Relaxed structures from a DFT study of cleavage through a sheet of Cu on Co sites in the (0001) plane of Co (P63/mmc); 4.78 Cu per nm² or 1 per 4 primitive cells of the plane, neutral cell, cut between atomic planes 1.98 Å apart

They can include metastable forms, forms that only their symmetry keeps from distorting, and reference structures, such as a clean host or a free molecule. Many lattices were held, and may come from another functional. Learned potentials proposed many of the starting structures, and made any amorphous part.

A slab (31 Co and 1 Cu atoms, net moment 50.3 μB), relaxed in PBEsol with the first 8 atoms held:
32
Lattice="4.9146 0 0 2.4573 4.2562 0 0 0 26.4" pbc="T T F"
Co 1.228 0.709 12.203
Co 3.685 0.709 12.203
Co 2.457 2.837 12.203
Co 4.914 2.837 12.203
Co 2.457 1.419 14.188
Co 4.914 1.419 14.188
Co 3.685 3.547 14.188
Co 6.143 3.547 14.188
Co 2.457 1.418 6.294
Co 4.914 1.418 6.294
Co 3.685 3.547 6.295
Co 6.143 3.547 6.294
Co 1.228 0.709 8.221
Co 3.685 0.709 8.225
Co 2.457 2.837 8.221
Co 4.914 2.837 8.221
Co 2.457 1.418 10.232
Co 4.914 1.418 10.232
Co 3.685 3.547 10.233
Co 6.143 3.547 10.232
Co 1.228 0.716 16.174
Co 3.685 0.709 16.151
Co 2.451 2.834 16.174
Co 4.92 2.834 16.174
Co 3.685 3.547 18.134
Co 2.466 1.413 18.157
Co 4.905 1.413 18.157
Co 6.143 3.557 18.157
Co 1.228 0.716 20.07
Co 2.451 2.834 20.07
Co 4.92 2.834 20.07
Cu 3.685 0.709 20.237

A periodic cell of the crystal with a sheet of the guest (Co31Cu, net moment 49.7 μB), relaxed in PBEsol with its height free:
{"group": "P-6m2", "cell": {"a": 4.915, "c": 15.927}, "sites": [["Co", "1c", "1/3", "2/3", 0], ["Co", "2h", "1/3", "2/3", 0.2486], ["Co", "2i", "2/3", "1/3", 0.1242], ["Co", "2i", "2/3", "1/3", 0.3745], ["Co", "3j", 0.3338, 0.1669, 0], ["Co", "3k", 0.3308, 0.1654, 0.5], ["Co", "6n", 0.1666, 0.3332, 0.1247], ["Co", "6n", 0.1666, 0.3332, 0.3735], ["Co", "6n", 0.3329, 0.1664, 0.2501], ["Cu", "1d", "1/3", "2/3", 0.5]]}
